Relaxed crystal structures

Li4SnS4 (I-42m), relaxed in r2SCAN+rVV10:
{"group": "I-42m", "cell": {"a": 6.034, "c": 10.479}, "sites": [["Li", "4c", 0, 0.5, 0], ["Li", "4e", 0, 0, 0.2927], ["Sn", "2a", 0, 0, 0], ["S", "8i", 0.274, 0.274, 0.3685]]}

Li4PbS4 (I-42m), relaxed in r2SCAN+rVV10:
{"group": "I-42m", "cell": {"a": 6.165, "c": 10.269}, "sites": [["Li", "4c", 0, 0.5, 0], ["Li", "4e", 0, 0, 0.3001], ["Pb", "2a", 0, 0, 0], ["S", "8i", 0.2703, 0.2703, 0.3619]]}

Li4TiS4 (I-4), no spin, relaxed in r2SCAN+rVV10:
{"group": "I-4", "cell": {"a": 5.954, "c": 30.146}, "sites": [["Ti", "2a", 0, 0, 0], ["Ti", "4e", 0, 0, 0.3358], ["S", "8g", 0.1962, 0.7545, 0.0411], ["S", "8g", 0.2369, 0.8031, 0.3818], ["S", "8g", 0.2168, 0.2198, 0.2948], ["Li", "4e", 0, 0, 0.1044], ["Li", "4e", 0, 0, 0.237], ["Li", "4e", 0, 0, 0.4341], ["Li", "4f", 0, 0.5, 0.9866], ["Li", "4f", 0, 0.5, 0.1011], ["Li", "4f", 0, 0.5, 0.8324]]}

Li4TiS4 (I-4), no spin, relaxed in r2SCAN+rVV10:
{"group": "I-4", "cell": {"a": 5.761, "c": 31.474}, "sites": [["Ti", "2a", 0, 0, 0], ["Ti", "4f", 0, 0.5, 0.1661], ["S", "8g", 0.2464, 0.7914, 0.0402], ["S", "8g", 0.2543, 0.2683, 0.1265], ["S", "8g", 0.2203, 0.7324, 0.2056], ["Li", "4e", 0, 0, 0.0984], ["Li", "4e", 0, 0, 0.2519], ["Li", "4e", 0, 0, 0.4145], ["Li", "4f", 0, 0.5, 0.0102], ["Li", "4f", 0, 0.5, 0.91], ["Li", "4f", 0, 0.5, 0.823]]}

Li4TiS4 (I-4), relaxed in r2SCAN+rVV10:
{"group": "I-4", "cell": {"a": 5.954, "c": 30.143}, "sites": [["Ti", "2a", 0, 0, 0], ["Ti", "4e", 0, 0, 0.3358], ["S", "8g", 0.1962, 0.7545, 0.0411], ["S", "8g", 0.237, 0.8032, 0.3818], ["S", "8g", 0.2168, 0.2199, 0.2948], ["Li", "4e", 0, 0, 0.1045], ["Li", "4e", 0, 0, 0.237], ["Li", "4e", 0, 0, 0.4341], ["Li", "4f", 0, 0.5, 0.9866], ["Li", "4f", 0, 0.5, 0.1011], ["Li", "4f", 0, 0.5, 0.8324]]}

Li4TiS4 (I222), relaxed in r2SCAN+rVV10:
{"group": "I222", "cell": {"a": 5.743, "b": 5.744, "c": 31.682}, "sites": [["Ti", "2a", 0, 0, 0], ["Ti", "4i", 0, 0, 0.3324], ["S", "8k", 0.2214, 0.7657, 0.0412], ["S", "8k", 0.2373, 0.7523, 0.3717], ["S", "8k", 0.2246, 0.2192, 0.2918], ["Li", "2c", 0, 0, 0.5], ["Li", "2d", 0, 0.5, 0], ["Li", "4i", 0, 0, 0.0951], ["Li", "4i", 0, 0, 0.1822], ["Li", "4j", 0, 0.5, 0.0952], ["Li", "4j", 0, 0.5, 0.4112], ["Li", "4j", 0, 0.5, 0.2509]]}

Li4SnS4 (I222), relaxed in r2SCAN+rVV10:
{"group": "I222", "cell": {"a": 5.759, "b": 5.777, "c": 32.576}, "sites": [["Sn", "2a", 0, 0, 0], ["Sn", "4i", 0, 0, 0.3294], ["S", "8k", 0.2313, 0.7527, 0.043], ["S", "8k", 0.2377, 0.7542, 0.375], ["S", "8k", 0.2426, 0.2395, 0.2897], ["Li", "2c", 0, 0, 0.5], ["Li", "2d", 0, 0.5, 0], ["Li", "4i", 0, 0, 0.094], ["Li", "4i", 0, 0, 0.1768], ["Li", "4j", 0, 0.5, 0.0927], ["Li", "4j", 0, 0.5, 0.4125], ["Li", "4j", 0, 0.5, 0.2505]]}

Li4TiS4 (I222), relaxed in r2SCAN+rVV10:
{"group": "I222", "cell": {"a": 5.684, "b": 5.767, "c": 10.726}, "sites": [["Ti", "2a", 0, 0, 0], ["S", "8k", 0.2241, 0.76, 0.1186], ["Li", "2c", 0, 0, 0.5], ["Li", "2d", 0, 0.5, 0], ["Li", "4j", 0, 0.5, 0.2663]]}
